Relaxed point defects in SmScS2Se (Pna21)

Each is one defect in a periodic cell, named by the atoms that it adds and removes. Nearby atoms may have rearranged, and its site needn't be the most stable one. Unless it was free, the lattice is the bulk crystal's, which may come from another functional.

Sm in place of one S atom (S23Sc12Se12Sm13, charge +2, atomic moments summing to 0.6 μB), loosely relaxed in r2SCAN:
60
Lattice="7.2643 -6.5682 0 0 -6.5682 9.5399 -7.2643 -6.5682 -9.5399" pbc="T T T"
Se -4.956 -8.903 -8.953
S -0.294 -10.886 -7.117
Sm -2.867 -9.688 -7.069
Sm -6.567 -7.204 -7.084
S -1.312 -7.713 -5.415
S -1.349 -14.39 -5.291
S -4.956 -8.855 -5.346
Sc -0.014 -9.747 -4.756
Sc -7.208 -9.898 -4.695
Sc -3.611 -6.845 -4.73
Se -2.458 -4.417 -4.471
Se 1.385 -12.04 -4.323
Se -2.267 -11.003 -4.104
S -3.298 -14.089 -2.365
Sm -0.743 -13.027 -2.351
Sm 2.885 -10.036 -2.415
S 0.303 -9 -2.399
S -3.31 -7.547 -2.369
S 3.928 -7.476 -2.363
Sm -0.769 -6.411 -2.418
S 0.347 -15.584 -2.327
Sm -4.353 -10.126 -2.226
S -2.308 -4.474 -0.785
S 1.319 -11.985 -0.651
S 1.348 -5.468 -0.696
S -2.339 -11.119 -0.49
S -5.831 -11.986 -0.316
Sc -3.652 -13.28 -0.051
Sc 3.577 -13.019 -0.111
Sc -0.056 -9.923 -0.051
Sc -0.09 -16.492 -0.002
Sc 3.566 -6.54 0.009
Sc -0.074 -3.474 -0.023
Se -1.161 -7.506 0.42
Se 2.314 -15.261 0.627
Se 2.315 -8.793 0.637
Se 5.869 -7.809 0.592
Se -1.302 -14.27 0.69
S 3.483 -12.409 2.384
S -0.402 -10.581 2.371
S 3.37 -5.711 2.418
S -0.283 -4.176 2.424
Sm 0.747 -13.145 2.456
Sm -4.8 -10.994 2.474
Sm 4.384 -9.712 2.53
Sm -2.551 -8.773 2.46
Sm 0.846 -6.739 2.483
S 2.282 -15.213 4.147
S 2.295 -8.705 4.178
S -1.175 -7.507 4.389
Sc 0.025 -9.752 4.774
Sc 3.699 -6.66 4.775
Sc 3.654 -13.129 4.88
Se 1.302 -12.001 5.309
Se 4.956 -10.961 5.467
Se 1.381 -5.508 5.545
S 0.265 -9.051 7.181
Sm 2.857 -10.058 7.274
Sm -0.75 -6.466 7.335
S 4.994 -11.066 8.955

Sm in place of one S atom (S23Sc12Se12Sm13, charge +4, atomic moments summing to 0.4 μB), relaxed in r2SCAN:
60
Lattice="7.2643 -6.5682 0 0 -6.5682 9.5399 -7.2643 -6.5682 -9.5399" pbc="T T T"
Se -4.929 -8.873 -8.953
S -0.339 -10.921 -7.121
Sm -2.898 -9.746 -7.059
Sm -6.634 -7.353 -7.084
S -1.343 -7.706 -5.426
S -1.349 -14.399 -5.265
S -4.936 -8.824 -5.344
Sc -7.213 -9.907 -4.657
Sc -0.077 -9.723 -4.696
Sc -3.607 -6.832 -4.646
Se -2.469 -4.409 -4.512
Se 1.377 -12.033 -4.359
Se -2.282 -11.005 -4.108
S -3.274 -14.113 -2.391
Sm -0.73 -13 -2.362
Sm 2.898 -10.028 -2.425
S 0.317 -8.991 -2.387
S 3.939 -7.475 -2.384
Sm -0.741 -6.4 -2.398
S 0.372 -15.554 -2.312
S -3.29 -7.54 -2.343
Sm -4.339 -10.124 -2.207
S -2.298 -4.475 -0.795
S 1.327 -12.004 -0.652
S 1.346 -5.463 -0.662
S -2.315 -11.142 -0.517
S -5.821 -11.969 -0.275
Sc -3.636 -13.274 -0.146
Sc 3.589 -12.987 -0.087
Sc -0.148 -16.474 -0.048
Sc -0.028 -9.937 -0.039
Sc 3.553 -6.567 -0.017
Sc -0.08 -3.471 -0.045
Se -1.168 -7.525 0.443
Se 2.345 -15.279 0.644
Se 2.314 -8.799 0.635
Se 5.862 -7.814 0.571
Se -1.337 -14.275 0.729
S 3.503 -12.411 2.39
S -0.389 -10.588 2.37
S 3.41 -5.753 2.407
S -0.232 -4.077 2.43
Sm 0.756 -13.141 2.456
Sm -5.022 -10.901 2.468
Sm 4.375 -9.709 2.534
Sm -2.489 -8.796 2.485
Sm 0.863 -6.688 2.466
S 2.276 -15.225 4.122
S 2.293 -8.696 4.169
S -1.164 -7.511 4.364
Sc 0.054 -9.756 4.77
Sc 3.687 -6.668 4.767
Sc 3.662 -13.108 4.87
Se 1.306 -12.017 5.304
Se 4.965 -10.965 5.468
Se 1.391 -5.499 5.553
S 0.274 -9.056 7.171
Sm 2.86 -10.074 7.266
Sm -0.741 -6.474 7.337
S 4.985 -11.078 8.952

Sm in place of one S atom (S23Sc12Se12Sm13, charge -2, atomic moments summing to 0.5 μB), relaxed in r2SCAN:
60
Lattice="7.2643 -6.5682 0 0 -6.5682 9.5399 -7.2643 -6.5682 -9.5399" pbc="T T T"
Se -5.029 -8.9 -8.942
S -0.37 -10.753 -7.126
Sm -2.922 -9.594 -7.066
Sm -6.412 -6.712 -7.14
S -1.447 -7.63 -5.465
S -1.294 -14.266 -5.416
S -5.05 -8.751 -5.418
Sc 0.018 -16.353 -4.765
Sc -0.052 -9.686 -4.812
Sc -3.798 -6.805 -4.585
Se -2.442 -4.415 -4.397
Se 1.268 -11.982 -4.235
Se -2.356 -10.936 -4.083
S -3.243 -14.252 -2.516
Sm -0.796 -12.966 -2.365
Sm 2.773 -9.977 -2.415
S 0.219 -8.928 -2.373
S 0.302 -15.543 -2.344
S -3.292 -7.61 -2.301
S 3.935 -7.477 -2.331
Sm -0.803 -6.354 -2.328
Sm -4.447 -10.12 -2.181
S -2.364 -4.448 -0.759
S 1.291 -11.955 -0.698
S 1.296 -5.48 -0.641
S -5.989 -12.04 -0.476
S -2.379 -11.22 -0.519
Sc -3.839 -13.358 -0.296
Sc 3.514 -13.051 -0.079
Sc -0.079 -16.495 0.038
Sc -0.179 -9.957 -0.025
Sc 3.575 -6.532 0.018
Sc -0.123 -3.426 0.016
Se -1.358 -14.278 0.602
Se 2.297 -8.786 0.604
Se -1.295 -7.582 0.558
Se 2.295 -15.319 0.67
Se 5.902 -7.742 0.675
Sm -2.378 -12.151 2.287
S 3.447 -12.361 2.378
S -0.174 -10.544 2.409
S 3.266 -5.643 2.395
S -0.357 -4.264 2.417
Sm 4.368 -9.7 2.518
Sm 0.79 -6.832 2.467
Sm 0.853 -13.337 2.58
Sm -2.829 -8.868 2.704
S 2.294 -8.667 4.151
S 2.211 -15.184 4.293
S -1.169 -7.506 4.436
Sc 3.697 -6.614 4.737
Sc 0.002 -9.732 4.776
Sc 3.687 -13.126 4.858
Se 1.277 -12.003 5.367
Se 4.925 -10.873 5.423
Se 1.376 -5.427 5.504
S 0.26 -9.009 7.218
Sm -0.774 -6.429 7.243
Sm 2.787 -10.152 7.258
S 4.959 -11.068 8.915

Sm in place of one Se atom (S24Sc12Se11Sm13, charge +1, atomic moments summing to 1 μB), loosely relaxed in r2SCAN:
60
Lattice="7.2643 -6.5682 0 0 -6.5682 9.5399 -7.2643 -6.5682 -9.5399" pbc="T T T"
Se -4.974 -8.693 -8.884
S -0.196 -10.676 -7.32
Sm -2.865 -9.715 -7.106
Sm 0.772 -13.345 -7.029
S -1.324 -14.319 -5.425
S -4.929 -8.705 -5.374
S -1.354 -7.752 -5.441
Sc 0.106 -9.746 -4.875
Sc -7.231 -9.806 -4.797
Sc -3.557 -6.639 -4.756
Se -2.211 -10.986 -4.273
Se 1.362 -11.982 -4.173
Se -2.21 -4.46 -3.972
Sm -4.361 -9.991 -2.583
S 0.377 -15.378 -2.462
S -3.321 -14 -2.4
S 0.313 -9.006 -2.415
S 3.888 -7.536 -2.423
Sm -0.788 -12.88 -2.341
S -3.35 -7.441 -2.344
Sm 2.869 -10.108 -2.174
Sm -0.763 -6.443 -2.19
S -5.891 -11.782 -0.727
S 1.246 -12.022 -0.553
S -2.454 -10.896 -0.63
S 1.308 -5.412 -0.59
S -2.31 -4.471 -0.509
Sc -0.347 -16.409 -0.316
Sc -3.729 -13.051 -0.078
Sc 3.533 -13.072 0.014
Sc -0.13 -9.897 -0.027
Sc 3.528 -6.577 -0.045
Sc -0.04 -3.349 0.024
Se -1.364 -14.185 0.597
Se 2.268 -8.77 0.608
Se 5.95 -7.646 0.601
Se -1.475 -7.762 0.755
Sm -4.94 -9.877 1.152
S -3.902 -12.181 2.4
S 3.316 -12.246 2.39
S -0.002 -10.562 2.415
Sm 4.4 -9.705 2.432
S 3.319 -5.711 2.362
S -0.287 -4.18 2.404
Sm 0.683 -13.149 2.46
Sm 0.751 -6.768 2.493
Sm -2.452 -9.771 3.019
S 2.284 -15.218 3.76
S 2.365 -8.706 4.188
S -1.237 -7.641 4.376
Sc 3.666 -13.181 4.723
Sc 3.699 -6.645 4.717
Sc 0.151 -9.778 4.859
Se 1.315 -12.095 5.435
Se 4.961 -10.96 5.392
Se 1.326 -5.484 5.355
Sm 2.866 -10.008 7.202
S 0.329 -8.97 7.228
Sm -0.8 -6.461 7.194
S 4.838 -11.082 8.878

Sm in place of one Se atom (S24Sc12Se11Sm13, charge +3, atomic moments summing to 1.1 μB), loosely relaxed in r2SCAN:
60
Lattice="7.2643 -6.5682 0 0 -6.5682 9.5399 -7.2643 -6.5682 -9.5399" pbc="T T T"
Se -4.977 -8.677 -8.876
S -0.143 -10.654 -7.358
Sm -2.865 -9.737 -7.107
Sm 0.741 -13.367 -7.012
S -1.308 -14.326 -5.383
S -4.911 -8.727 -5.369
S -1.355 -7.742 -5.446
Sc 0.112 -9.723 -4.875
Sc -7.234 -9.819 -4.786
Sc -3.569 -6.666 -4.721
Se -2.178 -11.024 -4.327
Se 1.38 -11.963 -4.187
Se -2.2 -4.464 -3.97
Sm -4.318 -10.061 -2.703
S 0.445 -15.389 -2.428
S -3.306 -13.999 -2.415
Sm -0.748 -12.906 -2.372
S 0.286 -9.017 -2.415
S 3.866 -7.531 -2.43
S -3.397 -7.453 -2.28
Sm 2.849 -10.088 -2.184
Sm -0.759 -6.456 -2.181
S -5.874 -11.738 -0.762
S -2.51 -10.862 -0.62
S 1.29 -5.42 -0.576
S 1.228 -12.008 -0.541
S -2.32 -4.456 -0.512
Sc -0.403 -16.427 -0.349
Sc -3.692 -13.092 -0.107
Sc 3.507 -6.599 -0.052
Sc -0.142 -9.882 -0.025
Sc -0.031 -3.351 0.039
Sc 3.545 -12.967 0.071
Se -1.348 -14.186 0.582
Se 2.246 -8.774 0.612
Se 5.953 -7.635 0.598
Se -1.531 -7.771 0.784
Sm -4.917 -9.87 1.084
Sm 0.681 -13.12 2.437
S 3.303 -12.199 2.425
S -3.947 -12.145 2.397
S -0.028 -10.531 2.445
Sm 4.413 -9.668 2.434
S 3.318 -5.732 2.354
S -0.286 -4.166 2.413
Sm 0.736 -6.748 2.484
Sm -2.479 -9.773 3.047
S 2.285 -15.2 3.717
S 2.376 -8.735 4.196
S -1.232 -7.678 4.396
Sc 3.675 -13.15 4.735
Sc 3.697 -6.665 4.692
Sc 0.217 -9.775 4.901
Se 1.319 -5.51 5.334
Se 1.306 -12.118 5.43
Se 4.978 -10.974 5.41
Sm 2.888 -10.01 7.215
S 0.354 -8.974 7.243
Sm -0.813 -6.5 7.189
S 4.821 -11.086 8.906

Sm in place of one Se atom (S24Sc12Se11Sm13, charge +5), relaxed in r2SCAN:
60
Lattice="7.2643 -6.5682 0 0 -6.5682 9.5399 -7.2643 -6.5682 -9.5399" pbc="T T T"
Se -4.961 -8.666 -8.86
S -0.022 -10.563 -7.461
Sm -2.852 -9.77 -7.125
Sm 0.747 -13.314 -7.043
S -1.269 -14.292 -5.387
S -4.895 -8.683 -5.395
S -1.365 -7.713 -5.405
Sc 0.131 -9.672 -4.898
Sc -7.22 -9.792 -4.783
Sc -3.566 -6.673 -4.645
Se -2.131 -11.025 -4.435
Se 1.433 -11.886 -4.22
Se -2.172 -4.467 -3.848
Sm -4.281 -10.061 -2.82
S -3.257 -14.056 -2.451
S 3.821 -7.508 -2.454
S 0.496 -15.372 -2.396
Sm -0.722 -12.887 -2.448
S 0.234 -9.056 -2.395
S -3.418 -7.439 -2.228
Sm -0.746 -6.467 -2.198
Sm 2.82 -10.051 -2.124
S -5.84 -11.685 -0.786
S -2.481 -10.972 -0.783
S 1.191 -12.052 -0.469
S 1.23 -5.463 -0.525
S -2.286 -4.4 -0.494
Sc -0.475 -16.46 -0.404
Sc -3.623 -13.181 -0.171
Sc 3.462 -6.64 -0.052
Sc -0.229 -9.909 -0.002
Sc 3.582 -12.811 0.075
Sc 0 -3.333 0.081
Se -1.307 -14.226 0.601
Se 2.172 -8.79 0.615
Se 5.943 -7.621 0.594
Se -1.896 -7.992 0.919
Sm -4.665 -10.037 0.967
S 3.28 -5.752 2.34
S -3.841 -12.107 2.353
S 3.214 -12.1 2.422
Sm 4.413 -9.61 2.421
S -0.31 -4.167 2.437
Sm 0.552 -12.958 2.525
S -0.148 -10.412 2.5
Sm 0.7 -6.742 2.487
Sm -2.558 -9.678 3.362
S 2.233 -15.093 3.521
S 2.376 -8.716 4.173
S -1.223 -7.612 4.486
Sc 3.664 -13.04 4.726
Sc 3.7 -6.662 4.668
Sc 0.268 -9.717 4.944
Se 1.324 -5.504 5.325
Se 1.289 -12.094 5.449
Se 4.984 -10.93 5.439
Sm 2.88 -10.024 7.247
Sm -0.831 -6.507 7.198
S 0.37 -8.953 7.284
S 4.773 -11.101 8.956

Sm in place of one Se atom (S24Sc12Se11Sm13, charge -1, atomic moments summing to 1.1 μB), relaxed in r2SCAN:
60
Lattice="7.2643 -6.5682 0 0 -6.5682 9.5399 -7.2643 -6.5682 -9.5399" pbc="T T T"
Se -4.99 -8.693 -8.887
S -0.241 -10.703 -7.302
Sm -2.866 -9.689 -7.111
Sm 0.791 -13.339 -7.024
S -1.342 -14.316 -5.451
S -1.357 -7.752 -5.453
S -4.936 -8.7 -5.369
Sc 0.116 -9.739 -4.886
Sc -7.234 -9.791 -4.812
Sc -3.547 -6.63 -4.767
Se 1.343 -11.998 -4.176
Se -2.23 -10.97 -4.239
Se -2.229 -4.436 -4.003
S 0.334 -15.367 -2.489
Sm -4.406 -9.976 -2.534
S -3.326 -14 -2.4
S 0.333 -8.997 -2.411
S 3.905 -7.557 -2.407
Sm -0.805 -12.853 -2.317
S -3.344 -7.446 -2.344
Sm 2.87 -10.153 -2.159
Sm -0.768 -6.44 -2.191
S -5.915 -11.799 -0.735
S 1.261 -12.028 -0.57
S -2.447 -10.886 -0.601
S 1.321 -5.391 -0.601
S -2.317 -4.502 -0.483
Sc -0.303 -16.363 -0.293
Sc -3.744 -13.039 -0.069
Sc 3.547 -6.555 -0.054
Sc -0.097 -9.92 -0.008
Sc -0.071 -3.35 0.001
Sc 3.507 -13.207 0.068
Se -1.41 -14.171 0.598
Se 2.291 -8.757 0.622
Se 5.957 -7.632 0.598
Se -1.361 -7.709 0.709
Sm -4.978 -9.924 1.191
Sm 0.73 -13.229 2.409
S -3.888 -12.196 2.411
S 3.329 -12.242 2.413
S -0.005 -10.626 2.408
Sm 4.401 -9.727 2.434
S 3.331 -5.691 2.364
S -0.282 -4.186 2.394
Sm 0.778 -6.767 2.497
Sm -2.428 -9.681 2.923
S 2.298 -15.26 3.812
S 2.362 -8.697 4.188
S -1.227 -7.62 4.361
Sc 3.654 -13.207 4.731
Sc 3.702 -6.632 4.724
Sc 0.122 -9.791 4.826
Se 1.323 -12.088 5.444
Se 4.953 -10.955 5.393
Se 1.326 -5.471 5.354
Sm 2.849 -10.009 7.196
S 0.318 -8.954 7.214
Sm -0.809 -6.427 7.196
S 4.845 -11.057 8.87

Sm in place of one Se atom (S24Sc12Se11Sm13, charge -3), loosely relaxed in r2SCAN:
60
Lattice="7.2643 -6.5682 0 0 -6.5682 9.5399 -7.2643 -6.5682 -9.5399" pbc="T T T"
Se -4.993 -8.702 -8.876
S -0.289 -10.728 -7.298
Sm 0.825 -13.368 -6.953
Sm -2.866 -9.658 -7.043
S -1.384 -14.315 -5.471
S -1.315 -7.749 -5.443
S -4.933 -8.712 -5.321
Sc 0.125 -9.764 -4.894
Sc -7.23 -9.762 -4.826
Sc -3.525 -6.645 -4.774
Se 1.353 -12.016 -4.165
Se -2.245 -10.952 -4.188
Se -2.234 -4.416 -4.018
S 0.288 -15.336 -2.503
Sm -4.458 -9.933 -2.498
S -3.33 -13.991 -2.391
S 0.346 -8.973 -2.398
S 3.912 -7.584 -2.419
Sm -0.817 -12.828 -2.295
S -3.331 -7.421 -2.327
Sm 2.858 -10.166 -2.189
Sm -0.771 -6.425 -2.205
S -5.913 -11.798 -0.764
S 1.274 -12.026 -0.577
S -2.466 -10.84 -0.56
S 1.347 -5.366 -0.636
S -2.335 -4.509 -0.492
Sc -0.284 -16.361 -0.286
Sc 3.568 -6.542 -0.074
Sc -3.756 -13.03 -0.049
Sc -0.084 -9.913 -0.009
Sc -0.081 -3.342 -0.013
Sc 3.506 -13.248 0.083
Se -1.41 -14.177 0.595
Se 2.304 -8.743 0.625
Se 5.969 -7.632 0.611
Se -1.339 -7.681 0.711
Sm -5.046 -10.008 1.26
Sm 0.758 -13.286 2.38
S -3.858 -12.202 2.421
S 3.312 -12.226 2.409
S -0.011 -10.676 2.398
Sm 4.414 -9.722 2.45
S 3.333 -5.669 2.353
S -0.295 -4.207 2.378
Sm 0.8 -6.768 2.517
Sm -2.433 -9.657 2.855
S 2.316 -15.291 3.826
S 2.347 -8.693 4.191
S -1.229 -7.624 4.332
Sc 3.655 -13.232 4.722
Sc 3.704 -6.617 4.717
Sc 0.106 -9.802 4.803
Se 1.321 -5.465 5.346
Se 1.324 -12.101 5.426
Se 4.944 -10.967 5.367
Sm 6.452 -12.963 7.189
Sm 2.854 -10.007 7.18
S 0.322 -8.95 7.193
S 4.881 -11.071 8.816

Sm in place of one Se atom (S24Sc12Se11Sm13, charge +2, atomic moments summing to 0.4 μB), loosely relaxed in r2SCAN:
60
Lattice="7.2643 -6.5682 0 0 -6.5682 9.5399 -7.2643 -6.5682 -9.5399" pbc="T T T"
Se -4.973 -8.684 -8.88
S -0.177 -10.682 -7.336
Sm -2.864 -9.721 -7.1
Sm 0.764 -13.372 -7.008
S -1.31 -14.32 -5.387
S -4.916 -8.73 -5.358
S -1.352 -7.745 -5.446
Sc 0.114 -9.735 -4.886
Sc -7.231 -9.817 -4.788
Sc -3.562 -6.648 -4.74
Se -2.189 -11.02 -4.306
Se 1.372 -11.976 -4.179
Se -2.211 -4.475 -3.96
Sm -4.324 -10.056 -2.674
S 0.433 -15.395 -2.432
S -3.312 -13.998 -2.408
Sm -0.759 -12.912 -2.354
S 0.298 -9.01 -2.422
S 3.875 -7.532 -2.426
S -3.386 -7.463 -2.281
Sm 2.854 -10.089 -2.19
Sm -0.759 -6.454 -2.186
S -5.871 -11.758 -0.757
S 1.241 -12.006 -0.555
S -2.493 -10.864 -0.609
S 1.301 -5.413 -0.59
S -2.32 -4.455 -0.511
Sc -0.379 -16.442 -0.329
Sc -3.711 -13.069 -0.097
Sc -0.134 -9.88 -0.033
Sc 3.52 -6.585 -0.048
Sc -0.029 -3.347 0.03
Sc 3.551 -12.987 0.065
Se -1.342 -14.185 0.585
Se 2.263 -8.769 0.606
Se 5.957 -7.637 0.607
Se -1.487 -7.743 0.758
Sm -4.962 -9.867 1.143
Sm 0.686 -13.112 2.445
S -3.938 -12.154 2.406
S 3.31 -12.206 2.421
S -0.006 -10.53 2.417
Sm 4.41 -9.675 2.444
S 3.32 -5.717 2.358
S -0.284 -4.172 2.408
Sm 0.746 -6.764 2.49
Sm -2.473 -9.786 3.033
S 2.278 -15.207 3.742
S 2.362 -8.726 4.199
S -1.239 -7.649 4.384
Sc 3.679 -13.169 4.73
Sc 3.693 -6.668 4.699
Sc 0.148 -9.78 4.873
Se 1.32 -5.504 5.339
Se 1.303 -12.112 5.417
Se 4.968 -10.962 5.396
Sm 2.869 -10.008 7.188
S 0.339 -8.97 7.233
Sm -0.809 -6.486 7.187
S 4.824 -11.087 8.874

Sm in place of one Se atom (S24Sc12Se11Sm13, charge +4, atomic moments summing to 0.7 μB), loosely relaxed in r2SCAN:
60
Lattice="7.2643 -6.5682 0 0 -6.5682 9.5399 -7.2643 -6.5682 -9.5399" pbc="T T T"
Se -4.941 -8.688 -8.872
S -0.155 -10.695 -7.367
Sm -2.874 -9.762 -7.084
Sm 0.738 -13.4 -7.019
S -1.291 -14.327 -5.36
S -4.908 -8.727 -5.354
S -1.377 -7.742 -5.406
Sc 0.107 -9.728 -4.897
Sc -7.224 -9.826 -4.769
Sc -3.585 -6.663 -4.689
Se -2.159 -11.036 -4.333
Se 1.387 -11.945 -4.19
Se -2.205 -4.455 -3.978
Sm -4.298 -10.087 -2.717
S 3.841 -7.531 -2.46
S 0.475 -15.415 -2.379
S -3.277 -14.006 -2.404
Sm -0.721 -12.924 -2.373
S 0.274 -9.038 -2.427
Sm 2.84 -10.075 -2.195
S -3.417 -7.447 -2.24
Sm -0.753 -6.462 -2.204
S -5.866 -11.792 -0.768
S -2.504 -10.874 -0.614
S 1.28 -5.437 -0.578
S -2.276 -4.381 -0.56
S 1.244 -12.046 -0.492
Sc -0.435 -16.521 -0.358
Sc -3.654 -13.114 -0.104
Sc 3.49 -6.624 -0.064
Sc 3.647 -12.822 0.046
Sc -0.15 -9.871 -0.042
Sc 0.019 -3.341 0.061
Se -1.275 -14.24 0.61
Se 2.244 -8.794 0.603
Se 5.948 -7.65 0.595
Se -1.56 -7.76 0.775
Sm -4.944 -9.95 1.076
S 3.326 -5.759 2.348
S 3.257 -12.179 2.402
S -3.952 -12.148 2.386
S -0.039 -10.422 2.45
Sm 4.423 -9.639 2.442
S -0.283 -4.161 2.424
Sm 0.736 -6.746 2.483
Sm 0.575 -12.983 2.551
Sm -2.514 -9.758 3.059
S 2.237 -15.146 3.591
S 2.379 -8.734 4.206
S -1.247 -7.662 4.396
Sc 3.678 -13.128 4.719
Sc 3.704 -6.67 4.697
Sc 0.207 -9.737 4.918
Se 1.323 -5.52 5.336
Se 1.298 -12.1 5.424
Se 4.974 -10.972 5.396
Sm 2.889 -10.002 7.201
Sm -0.824 -6.522 7.173
S 0.361 -8.973 7.257
S 4.797 -11.126 8.874

Sm in place of one Se atom (S24Sc12Se11Sm13, charge -2, atomic moments summing to 0.5 μB), loosely relaxed in r2SCAN:
60
Lattice="7.2643 -6.5682 0 0 -6.5682 9.5399 -7.2643 -6.5682 -9.5399" pbc="T T T"
Se -4.994 -8.693 -8.874
S -0.283 -10.736 -7.295
Sm -2.871 -9.669 -7.071
Sm 0.814 -13.378 -6.949
S -1.38 -14.315 -5.451
S -1.327 -7.749 -5.451
S -4.925 -8.715 -5.323
Sc 0.124 -9.753 -4.895
Sc -7.23 -9.773 -4.825
Sc -3.532 -6.643 -4.77
Se 1.346 -12.012 -4.168
Se -2.244 -10.964 -4.204
Se -2.242 -4.418 -4.02
S 0.318 -15.351 -2.491
Sm -4.43 -9.951 -2.515
S -3.324 -13.989 -2.398
S 0.333 -8.988 -2.407
S 3.905 -7.57 -2.412
Sm -0.804 -12.849 -2.3
S -3.336 -7.423 -2.319
Sm 2.864 -10.146 -2.186
Sm -0.764 -6.425 -2.198
S -5.919 -11.79 -0.756
S 1.282 -12.028 -0.577
S -2.462 -10.853 -0.563
S 1.343 -5.371 -0.629
S -2.33 -4.502 -0.486
Sc -0.309 -16.364 -0.288
Sc -3.754 -13.025 -0.058
Sc 3.562 -6.549 -0.064
Sc -0.08 -9.911 -0.012
Sc -0.077 -3.341 -0.011
Sc 3.523 -13.214 0.091
Se -1.411 -14.167 0.597
Se 2.306 -8.752 0.622
Se 5.967 -7.629 0.612
Se -1.337 -7.693 0.709
Sm 2.211 -16.55 1.236
Sm 0.755 -13.266 2.386
S -3.867 -12.189 2.418
S 3.323 -12.231 2.419
S -0.002 -10.65 2.396
S 3.326 -5.671 2.355
S -0.283 -4.199 2.38
Sm 4.415 -9.726 2.451
Sm 0.793 -6.764 2.513
Sm -2.435 -9.658 2.853
S 2.307 -15.286 3.819
S 2.348 -8.699 4.19
S -1.229 -7.626 4.336
Sc 3.655 -13.231 4.728
Sc 3.695 -6.623 4.717
Sc 0.108 -9.799 4.805
Se 1.316 -12.103 5.42
Se 4.951 -10.969 5.371
Se 1.32 -5.472 5.358
Sm 6.448 -12.984 7.186
Sm 2.858 -10.01 7.169
S 0.327 -8.953 7.198
S 4.86 -11.069 8.829

Sc in place of one S atom (S23Sc13Se12Sm12, charge +1, atomic moments summing to 1.3 μB), loosely relaxed in r2SCAN:
60
Lattice="7.2643 -6.5682 0 0 -6.5682 9.5399 -7.2643 -6.5682 -9.5399" pbc="T T T"
Se -5.053 -8.83 -8.941
Sm 0.826 -13.293 -7.107
S -0.369 -10.743 -7.126
Sm -2.95 -9.618 -7.096
S -1.422 -7.664 -5.472
S -1.302 -14.253 -5.361
S -5.05 -8.762 -5.426
Sc 0.008 -16.375 -4.754
Sc -3.585 -13.165 -4.782
Sc -0.029 -9.743 -4.818
Sc -3.78 -6.838 -4.601
Se -2.408 -4.508 -4.465
Se 1.29 -12.009 -4.262
Se -2.319 -10.951 -4.017
Sm 2.833 -9.972 -2.473
S -3.317 -14.087 -2.413
Sm -0.743 -13.011 -2.358
S 0.251 -8.954 -2.406
S 3.901 -7.421 -2.362
S 0.303 -15.567 -2.333
S -3.302 -7.581 -2.314
Sm -0.773 -6.379 -2.312
Sm -4.428 -10.113 -2.157
S -2.358 -4.446 -0.801
S 1.327 -11.919 -0.743
S 1.296 -5.428 -0.62
S -5.996 -12 -0.478
S -2.418 -11.116 -0.271
Sc -3.839 -13.254 -0.156
Sc 3.538 -13.012 -0.055
Sc -0.07 -9.905 -0.058
Sc -0.108 -16.495 0.043
Sc 3.554 -6.505 0.021
Sc -0.144 -3.399 -0.007
Se 2.234 -15.252 0.643
Se -1.365 -14.205 0.632
Se 2.273 -8.745 0.629
Se -1.309 -7.607 0.574
Se 5.904 -7.699 0.662
Sc -2.189 -12.313 2.405
S 3.4 -12.247 2.375
S -0.237 -10.708 2.376
S 3.304 -5.659 2.416
S -0.382 -4.182 2.408
Sm 4.348 -9.622 2.53
Sm -2.845 -9.285 2.472
Sm 0.753 -6.72 2.474
Sm 0.907 -13.376 2.581
S 2.3 -15.239 4.242
S 2.259 -8.654 4.176
S -1.291 -7.655 4.245
Sc 3.698 -13.149 4.793
Sc 0.032 -9.767 4.766
Se 1.307 -12.024 5.383
Se 4.929 -10.925 5.437
Se 1.333 -5.45 5.484
S 0.219 -9.014 7.168
Sm 6.471 -12.985 7.272
Sm 2.801 -10.071 7.256
S 4.927 -11.004 8.95

Sc in place of one S atom (S23Sc13Se12Sm12, charge +3, atomic moments summing to 1.1 μB), loosely relaxed in r2SCAN:
60
Lattice="7.2643 -6.5682 0 0 -6.5682 9.5399 -7.2643 -6.5682 -9.5399" pbc="T T T"
Se -5.039 -8.779 -8.914
Sm 0.703 -13.318 -7.105
S -0.343 -10.716 -7.121
Sm -2.95 -9.73 -7.121
S -5.029 -8.707 -5.484
S -1.443 -7.667 -5.476
S -1.312 -14.268 -5.322
Sc -7.234 -9.826 -4.782
Sc -0.041 -9.78 -4.795
Sc -3.74 -6.862 -4.526
Se -2.433 -4.498 -4.517
Se 1.334 -12.007 -4.302
Se -2.315 -10.955 -4.02
Sm 2.842 -9.958 -2.471
S -3.314 -14.049 -2.414
Sm -0.701 -13.083 -2.446
S 0.243 -8.978 -2.41
S 3.917 -7.419 -2.361
S 0.313 -15.614 -2.347
S -3.288 -7.615 -2.287
Sm -0.744 -6.389 -2.3
Sm -4.424 -10.156 -2.121
S 1.291 -11.93 -0.764
S -2.349 -4.447 -0.821
S 1.309 -5.397 -0.616
S -5.982 -12.013 -0.431
Sc -3.8 -13.256 -0.184
Sc 3.517 -12.969 -0.088
S -2.491 -11.046 -0.085
Sc -0.063 -9.897 -0.062
Sc -0.122 -16.5 0.034
Sc 3.539 -6.519 0.009
Sc -0.146 -3.395 0
Se -1.295 -7.593 0.548
Se 2.202 -15.231 0.604
Se -1.374 -14.18 0.644
Se 2.27 -8.767 0.618
Se 5.872 -7.715 0.665
S 3.425 -12.323 2.374
Sc -2.116 -12.226 2.422
S -0.173 -10.688 2.383
Sm -2.886 -9.163 2.418
S 3.312 -5.707 2.415
S -0.378 -4.193 2.404
Sm 0.944 -13.42 2.514
Sm 4.337 -9.65 2.537
Sm 0.743 -6.731 2.472
S 2.265 -15.229 4.237
S 2.26 -8.67 4.196
S -1.311 -7.652 4.226
Sc 3.67 -13.119 4.841
Sc 0.02 -9.748 4.796
Sc 3.657 -6.602 4.751
Se 1.292 -12.015 5.369
Se 4.933 -10.918 5.437
Se 1.337 -5.445 5.477
S 0.221 -8.999 7.18
Sm 6.488 -12.965 7.288
Sm 2.808 -10.047 7.257
S 4.917 -10.997 8.98
